Relaxed structures: MoTeSe on GaTe

In the stack, the two sheets are strained by up to about 3% to share a cell.

The stack (Ga6Mo4Se4Te10), relaxed in r2SCAN+rVV10:
24
Lattice="6.9447 0 0 -3.4724 6.0143 0 0 0 26.0089" pbc="T T F"
Te 2.314 0 6.975
Te -1.157 2.005 6.974
Te 2.314 4.01 6.974
Ga 6.944 0 8.262
Ga 3.473 2.005 8.26
Ga -0.001 4.009 8.262
Ga 6.942 0 10.69
Ga 3.474 2.006 10.679
Ga 0 4.008 10.69
Te 2.319 0.011 11.965
Te 5.779 2.005 11.978
Te 2.318 3.999 11.974
Se 0.32 2.176 15.565
Se 3.78 2.174 15.559
Se -1.43 5.17 15.579
Se 2.043 5.192 15.571
Mo 0.311 0.172 17.16
Mo 3.779 0.172 17.16
Mo -1.425 3.17 17.16
Mo 2.049 3.181 17.158
Te 0.312 2.175 18.992
Te 3.782 2.175 18.992
Te -1.426 5.18 18.992
Te 2.046 5.184 18.992
